Relaxed structures from a DFT study of interstitial H near the interface of amorphous SiO2 on amorphous InGaZnO4 (model 2)

They can include metastable forms and reference structures, such as a clean host or a free molecule. Learned potentials proposed many of the starting structures, and made any amorphous part.

A periodic cell (Ga20HIn20O150Si35Zn20, net moment 1 μB), relaxed in r2SCAN:
246
Lattice="11 0 0 0 11 0 0 0 26.7144" pbc="T T T"
O 6.982 1.446 0.149
In 8.412 5.793 0.105
In 10.982 9.019 0.055
Zn 9.019 1.142 0.231
O 3.512 9.031 0.154
O 7.245 3.952 0.538
Zn 10.721 3.5 0.616
O 6.709 6.909 0.739
O 6.786 9.485 0.901
Zn 5.894 0.18 1.001
O 9.735 10.525 0.987
Ga 2.534 10.501 1.103
Zn 2.648 7.541 1.24
O 9.713 7.775 1.265
Zn 2.35 2.531 1.723
O 3.949 6.222 1.679
O 4.216 0.039 1.79
O 9.532 2.388 1.784
O 1.421 9.159 1.807
O 1.019 4.053 2.01
O 1.609 0.832 2.148
O 9.08 5.308 2.098
In 8.48 9.21 2.258
Zn 10.551 0.711 2.447
Zn 10.696 6.548 2.354
In 7.89 3.422 2.583
In 5.712 6.649 2.581
O 1.479 6.817 2.938
O 3.536 3.309 2.955
In 2.833 5.224 3.181
O 6.595 1.978 3.346
O 7.462 7.629 3.451
Ga 4.55 10.248 3.459
O 8.933 10.797 3.537
O 6.744 5.054 3.635
Ga 1.61 8.577 3.633
O 3.518 8.742 3.694
O 6.352 10.171 3.743
In 0.06 3.6 3.797
Ga 8.483 5.971 3.833
Zn 4.811 2.377 4.008
Zn 1.906 0.807 4.241
O 0.161 1.627 4.258
Ga 7.354 0.645 4.414
O 9.139 4.056 4.402
O 4.432 6.243 4.408
O 10.055 6.738 4.418
O 3.839 0.615 4.481
O 0.9 10.003 4.615
O 1.551 4.622 5.082
Zn 6.87 8.671 5.106
Zn 10.08 0.087 5.15
Ga 5.728 5.136 5.318
Ga 3.707 7.706 5.435
O 1.78 7.773 5.536
O 8.614 1.326 5.642
O 4.577 3.622 5.604
O 5.011 9.007 5.956
Ga 2.771 3.601 6.144
In 0.252 6.316 6.095
O 6.643 6.728 6.127
O 8.285 9.557 6.108
O 6.155 0.932 6.213
O 2.384 1.78 6.328
In 9.03 3.224 6.403
O 7.045 4.223 6.397
In 4.265 0.071 6.507
Ga 1.074 9.464 6.46
O 10.971 10.956 6.939
O 3.959 6.666 7.012
O 9.562 5.291 7.117
Zn 6.123 2.667 7.177
Zn 7.836 0.368 7.276
Ga 7.754 5.793 7.298
O 2.668 9.869 7.272
Ga 0.888 1.458 7.426
O 10.872 2.984 7.43
Zn 5.546 7.747 7.478
O 10.859 8.31 7.455
Ga 9.041 8.825 7.575
O 2.8 4.104 7.912
O 8.025 2.251 8.125
O 1.058 6.094 8.18
Ga 2.955 5.95 8.343
O 8.205 7.382 8.369
O 4.396 0.595 8.597
Zn 10.988 4.502 8.627
O 8.36 10.111 8.79
Zn 3.312 2.472 8.872
O 5.378 3.033 8.924
O 1.639 1.415 9.123
O 7.233 5.195 9.052
O 5.404 8.709 9.064
Ga 0.652 7.799 9.224
In 3.528 9.69 9.172
O 2.562 7.72 9.573
Ga 5.637 4.641 9.726
O 4.226 5.804 9.742
Ga 8.594 2.707 9.788
Ga 8.722 6.162 9.815
Zn 9.83 10.559 10.001
O 0.483 9.544 10.076
O 9.914 1.49 10.226
O 9.504 4.377 10.151
O 10.332 7.045 10.257
In 7.039 8.948 10.279
In 5.306 1.326 10.384
Ga 0.65 1.973 10.542
O 3.755 2.644 10.866
O 1.041 3.793 10.857
O 7.337 2.215 11.105
Ga 3.704 7.081 11.119
O 3.481 10.527 11.083
O 7.875 7.093 11.196
O 6.111 10.627 11.316
O 8.737 9.732 11.532
Ga 2.705 3.816 11.701
O 5.883 4.765 11.683
In 1.562 10.1 11.764
Zn 10.586 4.693 11.889
H 4.926 4.914 11.941
O 5.31 7.868 11.89
O 0.916 1.1 12.134
O 3.417 5.496 12.208
In 9.671 7.948 12.219
O 2.69 8.159 12.321
In 7.665 0.418 12.41
Zn 6.957 3.374 12.692
In 6.718 6.516 12.845
In 4.407 9.639 12.774
O 10.78 6.295 12.873
Zn 1.366 7.17 13.312
O 0.314 9.036 13.386
O 6.18 1.843 13.486
O 2.435 3.484 13.481
O 8.009 4.794 13.514
O 10.26 3.506 13.61
O 9.014 0.775 13.834
O 2.46 10.459 13.811
In 0.845 2.128 13.922
O 8.219 7.63 13.874
O 5.591 10.482 14.224
In 3.387 5.114 14.321
O 5.28 6.221 14.436
Si 1.155 9.88 14.534
Si 9.113 4.162 14.573
Si 5.606 1.005 14.763
O 0.169 0.094 15.012
O 2.123 6.557 15.136
Si 9.522 0.046 15.151
O 4.15 1.574 15.222
O 8.212 3.102 15.413
Si 8.182 8.164 15.4
O 8.916 9.586 15.388
O 4.035 8.242 15.649
O 9.787 5.078 15.747
Si 5.303 7.233 15.737
O 1.608 2.452 15.759
O 6.611 8.137 15.828
O 1.461 8.982 15.838
O 6.593 1.174 16.058
Si 3.138 2.414 16.144
Si 2.529 7.81 16.114
O 3.834 4.002 16.18
O 9.21 0.903 16.474
Si 7.963 1.924 16.489
O 8.914 7.324 16.553
O 5.08 6.222 16.982
Si 9.367 5.882 17.099
Si 4.615 4.751 17.456
O 3.168 1.943 17.677
O 2.566 7.524 17.684
O 5.877 3.89 17.893
O 8.161 5.141 17.889
O 7.975 2.49 17.998
O 10.538 6.137 18.184
O 0.747 0.77 18.416
Si 7.372 3.883 18.526
O 3.597 4.855 18.676
Si 2.013 1.766 18.792
O 1.388 3.182 19.259
Si 2.562 7.919 19.255
O 9.871 9.762 19.262
O 2.982 9.454 19.509
Si 10.849 0.047 19.574
Si 10.836 6.533 19.738
O 1.102 7.529 19.798
O 2.888 1.086 19.977
O 7.372 3.91 20.134
O 3.616 7.037 20.082
Si 3.773 5.443 20.187
O 9.905 1.129 20.348
O 9.661 7.413 20.443
O 0.116 5.135 20.526
Si 9.274 8.982 20.607
Si 2.549 10.621 20.56
Si 1.243 3.969 20.67
O 5.24 5.226 20.742
O 0.951 10.523 20.654
O 7.68 9.049 20.955
O 2.639 4.709 21.06
Si 6.487 4.451 21.387
Si 9.373 0.586 21.793
O 0.964 2.83 21.779
O 9.804 9.974 21.834
O 7.75 0.537 21.879
O 3.18 10.519 22.011
O 5.878 3.229 22.245
Si 7.221 10.012 22.215
O 7.321 5.48 22.275
O 5.63 9.871 22.31
O 10.015 1.507 22.947
Si 4.4 10.613 23.042
Si 0.444 2.247 23.187
O 4.903 1.097 23.416
O 9.608 4.991 23.404
O 8.801 7.412 23.362
Si 8.252 5.887 23.533
Si 5.321 2.633 23.624
O 7.828 9.739 23.7
O 1.369 1.201 24.026
O 3.96 3.364 24.178
O 0.462 3.474 24.219
O 0.932 6 24.275
Si 8.859 8.676 24.378
O 3.883 9.912 24.389
Si 10.769 4.889 24.5
O 6.476 2.843 24.753
O 3.205 7.346 24.799
O 10.301 9.177 24.827
O 7.559 5.649 24.941
Si 2.047 6.368 25.39
Si 3.991 8.649 25.381
O 5.572 8.311 25.45
Si 1.205 1.255 25.656
Si 3.463 3.518 25.711
O 8.149 8.203 25.784
O 2.748 4.953 25.905
O 10.231 4.898 26.049
O 10.786 1.822 26.193
O 2.384 2.352 26.24
O 1.534 10.795 26.258
Si 6.375 2.913 26.376
Si 6.729 8.254 26.546
O 1.291 7.14 26.591
O 4.764 3.177 26.662

A periodic cell (Ga20HIn20O150Si35Zn20, charge +1), relaxed in r2SCAN:
246
Lattice="11 0 0 0 11 0 0 0 26.7144" pbc="T T T"
In 10.994 9.035 0.033
In 8.397 5.832 0.09
O 3.476 9.082 0.059
Zn 9.038 1.175 0.234
O 7.002 1.48 0.182
Zn 10.734 3.54 0.608
O 7.239 3.984 0.563
O 6.644 6.924 0.713
Zn 5.887 0.188 0.94
O 6.776 9.494 0.897
O 9.748 10.548 0.983
Ga 2.543 10.512 1.086
Zn 2.676 7.57 1.199
O 9.727 7.805 1.258
Zn 2.379 2.539 1.718
O 3.945 6.253 1.716
O 4.236 0.021 1.782
O 9.575 2.42 1.817
O 1.475 9.154 1.82
O 1.048 4.066 2.01
O 9.09 5.345 2.085
O 1.639 0.838 2.158
In 8.485 9.233 2.229
Zn 10.713 6.591 2.349
Zn 10.582 0.711 2.439
In 7.902 3.445 2.573
In 5.717 6.674 2.594
O 3.521 3.3 3.014
O 1.481 6.825 2.979
In 2.827 5.23 3.185
O 6.627 2.004 3.381
O 7.474 7.647 3.433
Ga 4.585 10.243 3.446
O 8.967 10.796 3.537
O 6.76 5.077 3.636
Ga 1.696 8.576 3.644
O 3.593 8.72 3.727
In 0.06 3.57 3.761
Ga 8.503 5.996 3.817
O 6.38 10.18 3.786
Zn 4.836 2.372 4.028
Zn 1.947 0.808 4.248
O 0.193 1.612 4.272
Ga 7.4 0.653 4.407
O 9.161 4.07 4.385
O 10.062 6.768 4.425
O 3.881 0.597 4.498
O 4.432 6.216 4.469
O 0.974 9.984 4.647
O 1.551 4.617 5.081
Zn 6.922 8.672 5.114
Zn 10.118 0.064 5.152
Ga 5.764 5.128 5.323
Ga 3.761 7.653 5.53
O 8.654 1.323 5.644
O 4.614 3.609 5.637
O 1.862 7.754 5.588
O 5.055 8.966 6.004
Ga 2.788 3.6 6.121
In 0.299 6.333 6.065
O 6.687 6.749 6.105
O 8.334 9.581 6.11
O 6.19 0.96 6.258
O 2.407 1.778 6.327
In 9.03 3.232 6.373
O 7.079 4.243 6.402
In 4.344 0.009 6.502
Ga 1.145 9.47 6.491
O 0.013 10.951 6.948
O 9.601 5.311 7.055
Zn 6.13 2.718 7.208
O 4.042 6.624 7.181
Zn 7.88 0.402 7.28
Ga 7.809 5.839 7.274
O 2.733 9.857 7.328
Ga 0.897 1.484 7.412
O 10.871 2.997 7.389
Zn 5.644 7.738 7.524
O 10.927 8.309 7.453
Ga 9.126 8.871 7.568
O 2.816 4.055 7.901
O 8.043 2.296 8.144
O 1.087 6.082 8.193
O 8.299 7.423 8.338
Zn 10.897 4.558 8.528
Ga 2.967 5.854 8.451
O 4.474 0.582 8.584
Zn 3.391 2.374 8.744
O 8.457 10.166 8.791
O 5.37 3.088 8.987
O 7.204 5.333 8.996
O 1.671 1.467 9.097
O 5.506 8.778 9.059
Ga 0.688 7.776 9.242
In 3.59 9.655 9.224
O 2.641 7.633 9.627
Ga 8.657 2.744 9.812
Ga 8.718 6.23 9.847
Ga 5.731 4.675 9.863
O 0.583 9.55 10.02
Zn 9.957 10.63 9.985
O 9.572 4.43 10.103
O 3.933 5.35 10.119
In 5.582 1.291 10.23
O 10.024 1.572 10.23
O 10.372 7.056 10.296
In 7.142 9.053 10.276
Ga 0.76 2.074 10.546
O 3.721 2.325 10.883
O 7.388 2.126 11.03
O 1.27 3.76 11.143
O 3.481 10.558 11.087
O 7.902 7.256 11.178
H 3.261 1.586 11.327
Ga 3.536 7.056 11.285
O 6.188 10.624 11.373
O 8.861 9.866 11.538
Ga 3.125 4.067 11.596
O 6.303 4.827 11.559
In 1.558 10.07 11.801
Zn 10.75 4.822 11.883
O 5.187 7.794 11.853
O 1.021 1.095 12.085
In 9.656 8.043 12.303
In 7.811 0.543 12.428
O 2.673 5.746 12.392
O 2.632 8.295 12.397
In 6.698 6.487 12.781
In 4.427 9.63 12.771
Zn 6.279 3.502 12.945
O 10.684 6.38 12.947
O 4.263 3.751 13.069
Zn 1.377 7.089 13.372
O 0.294 9.171 13.434
O 10.094 3.598 13.522
O 6.398 1.708 13.577
O 9.337 0.785 13.83
In 0.381 1.995 13.81
O 7.729 4.819 13.799
O 8.125 7.711 13.846
O 2.519 10.504 13.853
In 3.558 5.207 14.291
O 5.594 10.381 14.266
O 5.288 6.471 14.42
Si 8.968 4.162 14.604
Si 1.238 9.905 14.582
O 1.998 2.977 14.661
Si 5.677 0.892 14.81
Si 9.636 0.012 15.224
O 0.303 0.147 15.176
O 4.247 1.544 15.214
O 2.218 6.552 15.173
O 8.99 9.568 15.339
O 8.261 2.96 15.434
Si 8.184 8.169 15.398
Si 3.112 2.539 15.737
O 9.768 4.984 15.782
Si 5.339 7.331 15.809
O 4.054 8.315 15.844
O 1.476 8.953 15.855
O 6.662 8.212 15.959
O 6.63 1.04 16.132
O 3.897 4.006 16.122
Si 2.549 7.795 16.185
O 9.226 0.824 16.534
Si 7.974 1.844 16.549
O 8.963 7.283 16.482
O 5.132 6.199 16.964
O 2.425 2.004 17.073
Si 9.365 5.852 17.098
Si 4.652 4.729 17.42
O 2.485 7.46 17.742
O 5.892 3.844 17.879
O 8.15 5.133 17.898
O 7.995 2.459 18.035
O 10.518 6.128 18.199
O 0.469 0.743 18.303
Si 1.75 1.745 18.501
Si 7.38 3.861 18.534
O 3.603 4.793 18.62
O 1.248 3.127 19.173
Si 2.518 7.858 19.311
O 9.824 9.696 19.3
O 2.86 1.021 19.443
Si 10.741 0.028 19.566
O 2.977 9.38 19.556
Si 10.8 6.491 19.766
O 1.058 7.498 19.875
O 7.372 3.89 20.142
Si 3.742 5.348 20.149
O 3.571 6.942 20.102
O 9.805 1.091 20.364
Si 2.56 10.719 20.37
O 0.075 5.075 20.526
O 9.617 7.354 20.483
Si 1.181 3.884 20.608
O 0.965 10.642 20.573
O 5.197 5.128 20.737
Si 9.245 8.925 20.651
O 2.601 4.577 20.977
O 7.654 9.005 20.997
Si 6.466 4.404 21.39
O 0.93 2.741 21.726
Si 9.334 0.543 21.823
O 3.263 10.899 21.797
O 7.715 0.498 21.921
O 9.804 9.938 21.854
Si 7.167 9.979 22.229
O 5.891 3.163 22.256
O 7.269 5.455 22.287
O 5.572 9.863 22.269
O 9.994 1.467 22.967
Si 4.354 10.666 22.954
Si 0.424 2.216 23.162
O 9.577 4.978 23.396
O 8.777 7.391 23.367
O 4.947 1.051 23.542
Si 8.217 5.867 23.529
Si 5.342 2.607 23.652
O 7.767 9.701 23.718
O 1.359 1.196 24.03
O 3.974 3.348 24.186
O 0.45 3.469 24.168
O 3.719 9.832 24.18
O 0.919 5.99 24.276
Si 8.825 8.657 24.378
Si 10.751 4.877 24.476
O 6.492 2.865 24.778
O 3.22 7.301 24.798
O 10.262 9.174 24.828
O 7.53 5.638 24.944
Si 3.947 8.674 25.284
Si 2.041 6.35 25.385
O 5.55 8.428 25.406
Si 1.191 1.268 25.653
Si 3.467 3.51 25.712
O 8.122 8.176 25.793
O 2.733 4.934 25.915
O 10.214 4.898 26.031
O 10.783 1.859 26.197
O 2.39 2.339 26.248
O 1.489 10.807 26.273
Si 6.379 2.94 26.395
Si 6.685 8.274 26.523
O 1.298 7.141 26.59
O 4.762 3.18 26.681

A periodic cell (Ga20HIn20O150Si35Zn20, charge +1), relaxed in r2SCAN:
246
Lattice="11 0 0 0 11 0 0 0 26.7144" pbc="T T T"
In 10.997 9.033 0.045
In 8.4 5.832 0.1
O 3.48 9.074 0.073
Zn 9.039 1.17 0.239
O 7.004 1.476 0.182
Zn 10.731 3.536 0.612
O 7.242 3.982 0.563
O 6.647 6.924 0.721
O 6.782 9.496 0.901
Zn 5.894 0.193 0.964
O 9.751 10.545 0.988
Ga 2.546 10.511 1.093
Zn 2.674 7.563 1.206
O 9.726 7.8 1.263
Zn 2.372 2.541 1.72
O 3.948 6.249 1.714
O 4.237 0.019 1.788
O 9.568 2.417 1.813
O 1.471 9.154 1.819
O 1.041 4.065 2.011
O 9.088 5.341 2.092
O 1.639 0.838 2.159
In 8.485 9.23 2.238
Zn 10.581 0.712 2.443
Zn 10.71 6.583 2.355
In 7.901 3.442 2.579
In 5.716 6.668 2.6
O 3.528 3.306 2.997
O 1.482 6.823 2.97
In 2.832 5.231 3.191
O 6.623 1.999 3.374
O 7.473 7.644 3.44
Ga 4.582 10.245 3.457
O 8.959 10.799 3.537
O 6.759 5.071 3.644
Ga 1.686 8.574 3.643
O 3.585 8.724 3.73
In 0.06 3.574 3.769
Ga 8.5 5.993 3.827
O 6.379 10.18 3.782
Zn 4.834 2.377 4.023
Zn 1.943 0.812 4.255
O 0.183 1.612 4.263
Ga 7.391 0.655 4.415
O 9.158 4.072 4.391
O 10.062 6.764 4.429
O 3.882 0.603 4.499
O 4.437 6.224 4.463
O 0.966 9.986 4.637
Zn 10.107 0.065 5.146
O 1.548 4.618 5.078
Zn 6.915 8.675 5.115
Ga 5.756 5.121 5.33
Ga 3.759 7.672 5.517
O 8.648 1.328 5.646
O 4.6 3.612 5.619
O 1.851 7.752 5.577
O 5.057 8.979 6.007
Ga 2.783 3.59 6.117
In 0.291 6.328 6.072
O 6.685 6.741 6.109
O 8.329 9.581 6.108
O 6.191 0.959 6.262
O 2.385 1.771 6.296
In 9.028 3.235 6.38
O 7.067 4.233 6.421
In 4.33 0.04 6.514
Ga 1.139 9.469 6.478
O 10.998 10.945 6.936
O 9.589 5.312 7.074
O 4.033 6.64 7.153
Zn 7.88 0.404 7.286
Zn 6.153 2.691 7.253
Ga 7.793 5.828 7.29
O 2.729 9.851 7.304
Ga 0.883 1.48 7.393
O 10.881 3.009 7.373
Zn 5.643 7.74 7.516
O 10.927 8.309 7.452
Ga 9.129 8.872 7.56
O 2.814 4.057 7.89
O 8.077 2.29 8.156
O 1.078 6.083 8.195
O 8.295 7.429 8.336
Ga 2.958 5.868 8.409
Zn 10.9 4.545 8.545
O 4.457 0.578 8.602
Zn 3.357 2.401 8.804
O 8.475 10.17 8.787
O 5.414 3.066 9.003
O 7.184 5.351 9.027
O 1.636 1.423 9.073
O 5.504 8.726 9.087
Ga 0.692 7.791 9.238
In 3.603 9.65 9.196
O 2.631 7.662 9.616
Ga 8.644 2.742 9.831
Ga 8.716 6.251 9.835
Ga 5.705 4.662 9.857
O 0.586 9.56 10.02
Zn 9.978 10.654 9.972
O 9.538 4.448 10.111
O 3.93 5.428 10.052
O 10.018 1.588 10.286
O 10.372 7.073 10.296
In 7.154 9.083 10.254
In 5.336 1.315 10.41
Ga 0.811 2.047 10.558
O 3.609 2.442 10.814
O 7.366 2.229 11.115
O 1.203 3.793 11.076
O 3.548 10.49 11.092
O 7.897 7.261 11.179
Ga 3.572 7.056 11.252
Ga 3.083 4.058 11.432
O 6.213 10.658 11.372
O 8.871 9.858 11.522
O 6.084 4.863 11.62
Zn 10.702 4.811 11.848
In 1.605 10.073 11.773
O 5.191 7.803 11.91
O 0.982 1.055 12.096
In 9.675 8.035 12.281
In 7.851 0.54 12.383
O 2.809 5.659 12.393
O 2.614 8.237 12.384
Zn 6.651 3.435 12.752
In 6.703 6.499 12.775
In 4.432 9.61 12.809
O 10.696 6.356 12.936
O 4.267 3.596 13.1
Zn 1.394 7.033 13.331
H 4.026 2.707 13.39
O 0.286 9.167 13.398
O 6.407 1.706 13.563
O 10.179 3.588 13.56
O 7.867 4.812 13.657
O 9.337 0.798 13.825
In 0.414 1.961 13.815
O 8.146 7.699 13.85
O 2.529 10.467 13.854
In 3.563 5.149 14.301
O 5.596 10.386 14.301
O 5.322 6.345 14.451
Si 9.035 4.18 14.59
Si 1.228 9.867 14.554
O 2.043 2.956 14.682
Si 5.715 0.9 14.812
Si 9.634 0.02 15.213
O 0.306 0.114 15.168
O 4.268 1.575 15.179
O 2.205 6.487 15.161
O 8.944 9.599 15.348
O 8.252 3.019 15.418
Si 8.181 8.176 15.393
Si 3.126 2.522 15.793
O 9.777 5.025 15.781
Si 5.339 7.275 15.8
O 4.046 8.25 15.771
O 1.464 8.898 15.816
O 6.648 8.176 15.933
O 6.652 1.081 16.138
O 3.902 3.992 16.154
Si 2.541 7.747 16.153
O 9.256 0.876 16.507
Si 8.002 1.891 16.535
O 8.97 7.319 16.496
O 5.125 6.194 16.999
O 2.451 1.958 17.11
Si 9.363 5.882 17.102
Si 4.658 4.721 17.453
O 2.502 7.449 17.72
O 5.902 3.836 17.896
O 8.136 5.166 17.889
O 8.036 2.498 18.024
O 10.516 6.131 18.206
O 0.472 0.732 18.322
Si 1.753 1.728 18.539
Si 7.395 3.883 18.54
O 3.602 4.769 18.643
O 1.26 3.124 19.183
Si 2.526 7.849 19.291
O 9.816 9.686 19.31
O 2.86 1.011 19.482
O 2.981 9.373 19.538
Si 10.741 0.01 19.582
Si 10.806 6.49 19.772
O 1.066 7.494 19.857
O 7.389 3.909 20.146
O 3.575 6.936 20.091
Si 3.744 5.343 20.167
O 9.812 1.082 20.376
Si 2.561 10.691 20.385
O 0.082 5.072 20.527
O 9.629 7.349 20.498
Si 1.185 3.88 20.621
O 0.965 10.61 20.581
O 5.203 5.129 20.745
Si 9.245 8.917 20.667
O 2.603 4.577 20.998
O 7.654 8.993 21.012
Si 6.478 4.411 21.398
O 0.927 2.732 21.73
Si 9.333 0.539 21.834
O 3.259 10.854 21.811
O 7.713 0.49 21.922
O 9.805 9.934 21.864
Si 7.168 9.972 22.243
O 5.907 3.167 22.258
O 7.274 5.467 22.292
O 5.575 9.85 22.284
O 9.99 1.466 22.975
Si 4.358 10.656 22.967
Si 0.422 2.213 23.171
O 9.582 4.983 23.397
O 8.783 7.398 23.374
O 4.949 1.054 23.523
Si 8.224 5.874 23.537
Si 5.349 2.607 23.652
O 7.774 9.706 23.73
O 1.359 1.193 24.031
O 3.981 3.348 24.184
O 0.451 3.471 24.168
O 3.728 9.84 24.204
O 0.924 5.989 24.276
Si 8.831 8.659 24.391
Si 10.754 4.879 24.48
O 6.498 2.859 24.778
O 3.222 7.304 24.798
O 10.268 9.176 24.837
O 7.536 5.64 24.95
Si 3.953 8.671 25.298
Si 2.045 6.351 25.386
O 5.555 8.422 25.413
Si 1.195 1.265 25.657
Si 3.472 3.509 25.711
O 8.126 8.175 25.8
O 2.74 4.934 25.911
O 10.216 4.898 26.033
O 10.786 1.855 26.196
O 2.393 2.34 26.244
O 1.498 10.805 26.275
Si 6.384 2.936 26.396
Si 6.689 8.274 26.532
O 1.3 7.139 26.589
O 4.767 3.178 26.677

A periodic cell (Ga20HIn20O150Si35Zn20, charge +1), relaxed in r2SCAN:
246
Lattice="11 0 0 0 11 0 0 0 26.7144" pbc="T T T"
In 8.409 5.782 0.084
In 10.992 9.029 0.052
Zn 9.029 1.157 0.23
O 6.991 1.451 0.163
O 3.528 9.04 0.158
O 7.255 3.951 0.541
Zn 10.737 3.512 0.604
O 6.719 6.902 0.741
O 6.792 9.476 0.901
Zn 5.888 0.162 0.954
O 9.742 10.54 0.989
Ga 2.546 10.506 1.099
Zn 2.662 7.55 1.232
O 9.733 7.801 1.285
Zn 2.369 2.541 1.702
O 3.957 6.229 1.686
O 4.228 0.05 1.789
O 9.56 2.407 1.802
O 1.438 9.167 1.812
O 1.035 4.071 2.006
O 1.622 0.843 2.15
O 9.09 5.323 2.094
Zn 10.715 6.553 2.335
In 8.489 9.223 2.252
Zn 10.569 0.714 2.437
In 7.903 3.434 2.579
In 5.724 6.653 2.577
O 3.514 3.303 2.989
O 1.486 6.822 2.952
In 2.837 5.23 3.175
O 6.611 2.005 3.372
O 7.468 7.64 3.452
Ga 4.563 10.26 3.454
O 8.946 10.805 3.541
O 6.761 5.066 3.635
Ga 1.623 8.585 3.63
O 3.531 8.752 3.705
In 0.062 3.592 3.769
Ga 8.498 5.988 3.822
O 6.363 10.184 3.753
Zn 4.822 2.385 4.01
Zn 1.924 0.813 4.221
O 0.182 1.633 4.273
Ga 7.372 0.655 4.407
O 9.16 4.065 4.404
O 4.441 6.247 4.408
O 10.061 6.75 4.429
O 3.85 0.621 4.484
O 0.919 10.008 4.619
Zn 10.098 0.097 5.146
O 1.545 4.622 5.09
Zn 6.879 8.682 5.103
Ga 5.741 5.143 5.312
Ga 3.719 7.713 5.433
O 1.79 7.777 5.547
O 8.624 1.327 5.646
O 4.589 3.632 5.613
O 5.021 9.013 5.965
Ga 2.779 3.61 6.141
In 0.265 6.316 6.086
O 6.652 6.733 6.127
O 8.289 9.564 6.117
O 6.16 0.94 6.225
O 2.409 1.788 6.349
In 9.042 3.226 6.397
O 7.063 4.23 6.39
In 4.272 0.079 6.507
Ga 1.089 9.468 6.46
O 10.983 10.958 6.937
O 3.967 6.674 7.012
O 9.578 5.293 7.116
Zn 6.132 2.68 7.165
Zn 7.841 0.369 7.273
Ga 7.77 5.798 7.288
O 2.678 9.879 7.282
Ga 0.899 1.46 7.423
O 10.877 2.981 7.435
Zn 5.559 7.748 7.473
O 10.869 8.32 7.461
Ga 9.053 8.832 7.577
O 2.803 4.113 7.911
O 8.029 2.254 8.125
O 1.062 6.098 8.175
Ga 2.958 5.958 8.337
O 8.22 7.384 8.362
O 4.413 0.596 8.604
Zn 10.992 4.506 8.618
O 8.361 10.11 8.795
Zn 3.314 2.474 8.862
O 5.382 3.051 8.912
O 7.237 5.203 9.041
O 1.65 1.411 9.121
O 5.412 8.694 9.067
Ga 0.651 7.802 9.222
In 3.549 9.691 9.172
O 2.56 7.728 9.572
Ga 5.642 4.657 9.718
O 4.225 5.811 9.74
Ga 8.603 2.702 9.787
Ga 8.725 6.162 9.808
Zn 9.811 10.569 10.024
O 9.508 4.375 10.144
O 0.454 9.537 10.091
O 9.929 1.495 10.216
O 10.336 7.037 10.252
In 7.042 8.951 10.275
In 5.343 1.358 10.361
Ga 0.662 1.971 10.537
O 3.765 2.635 10.855
O 1.054 3.791 10.854
O 7.34 2.209 11.098
Ga 3.705 7.074 11.123
O 3.47 10.495 11.084
O 7.872 7.095 11.182
O 6.1 10.639 11.274
O 8.712 9.726 11.54
Ga 2.719 3.804 11.697
O 5.894 4.768 11.669
In 1.554 10.092 11.757
Zn 10.593 4.688 11.884
H 4.937 4.913 11.933
O 5.311 7.873 11.89
O 0.929 1.099 12.128
O 3.435 5.48 12.206
In 9.669 7.946 12.211
O 2.686 8.137 12.323
In 7.601 0.385 12.455
Zn 6.983 3.379 12.681
In 6.724 6.514 12.837
In 4.38 9.621 12.788
O 10.778 6.294 12.86
Zn 1.361 7.157 13.324
O 0.311 9.034 13.361
O 6.156 1.876 13.474
O 2.445 3.473 13.474
O 8.03 4.8 13.489
O 10.272 3.507 13.596
O 9.01 0.768 13.806
O 2.464 10.439 13.8
In 0.847 2.124 13.918
O 8.222 7.628 13.856
O 5.636 10.506 14.158
In 3.395 5.096 14.323
O 5.285 6.204 14.414
Si 1.15 9.87 14.52
Si 9.124 4.167 14.561
Si 5.605 1.019 14.749
O 0.168 0.09 14.984
Si 9.519 0.046 15.13
O 2.131 6.541 15.126
O 4.139 1.542 15.221
O 8.216 3.103 15.383
Si 8.183 8.161 15.386
O 8.913 9.586 15.362
O 4.035 8.234 15.604
O 1.609 2.443 15.749
O 9.793 5.081 15.735
Si 5.303 7.223 15.715
O 6.608 8.132 15.796
O 1.453 8.96 15.812
O 6.6 1.178 16.033
Si 3.137 2.399 16.145
Si 2.535 7.802 16.101
O 3.842 3.985 16.164
O 9.215 0.909 16.447
Si 7.969 1.931 16.471
O 8.915 7.323 16.536
O 5.07 6.214 16.955
Si 9.369 5.883 17.093
Si 4.616 4.744 17.448
O 3.165 1.939 17.676
O 2.589 7.536 17.668
O 5.88 3.888 17.882
O 8.158 5.143 17.87
O 7.982 2.495 17.977
O 10.537 6.14 18.176
O 0.748 0.769 18.417
Si 7.376 3.883 18.517
O 3.595 4.854 18.662
Si 2.013 1.763 18.798
Si 2.574 7.923 19.246
O 1.391 3.181 19.259
O 9.869 9.765 19.264
O 2.994 9.456 19.503
Si 10.852 0.045 19.578
Si 10.843 6.537 19.732
O 1.11 7.532 19.773
O 2.891 1.084 19.981
O 7.382 3.905 20.123
O 3.626 7.035 20.069
Si 3.779 5.441 20.176
O 9.915 1.13 20.357
O 9.671 7.416 20.442
O 0.125 5.14 20.52
Si 9.279 8.983 20.61
Si 2.554 10.616 20.56
Si 1.249 3.973 20.668
O 5.25 5.218 20.719
O 0.957 10.513 20.65
O 7.686 9.047 20.963
O 2.648 4.709 21.053
Si 6.496 4.453 21.375
Si 9.382 0.585 21.8
O 0.97 2.84 21.783
O 9.812 9.973 21.84
O 7.76 0.537 21.893
O 3.182 10.511 22.014
O 5.89 3.238 22.248
Si 7.228 10.011 22.221
O 7.332 5.487 22.256
O 5.636 9.875 22.316
O 10.027 1.506 22.955
Si 4.404 10.618 23.04
Si 0.452 2.252 23.188
O 4.897 1.106 23.409
O 9.613 4.984 23.401
O 8.818 7.407 23.366
Si 8.258 5.884 23.521
Si 5.327 2.638 23.62
O 7.83 9.731 23.71
O 1.382 1.21 24.032
O 3.969 3.375 24.183
O 0.47 3.476 24.228
O 0.935 6.006 24.279
Si 8.868 8.671 24.379
O 3.896 9.924 24.397
Si 10.774 4.892 24.495
O 6.478 2.834 24.758
O 3.207 7.354 24.807
O 10.306 9.183 24.832
O 7.554 5.64 24.925
Si 2.05 6.374 25.393
Si 4 8.656 25.38
O 5.58 8.308 25.452
Si 1.214 1.262 25.657
Si 3.473 3.528 25.712
O 8.164 8.185 25.79
O 2.753 4.96 25.914
O 10.235 4.906 26.048
O 10.797 1.829 26.205
O 2.393 2.359 26.251
O 1.538 10.801 26.264
Si 6.378 2.913 26.378
Si 6.74 8.245 26.542
O 1.295 7.144 26.601
O 4.769 3.184 26.672
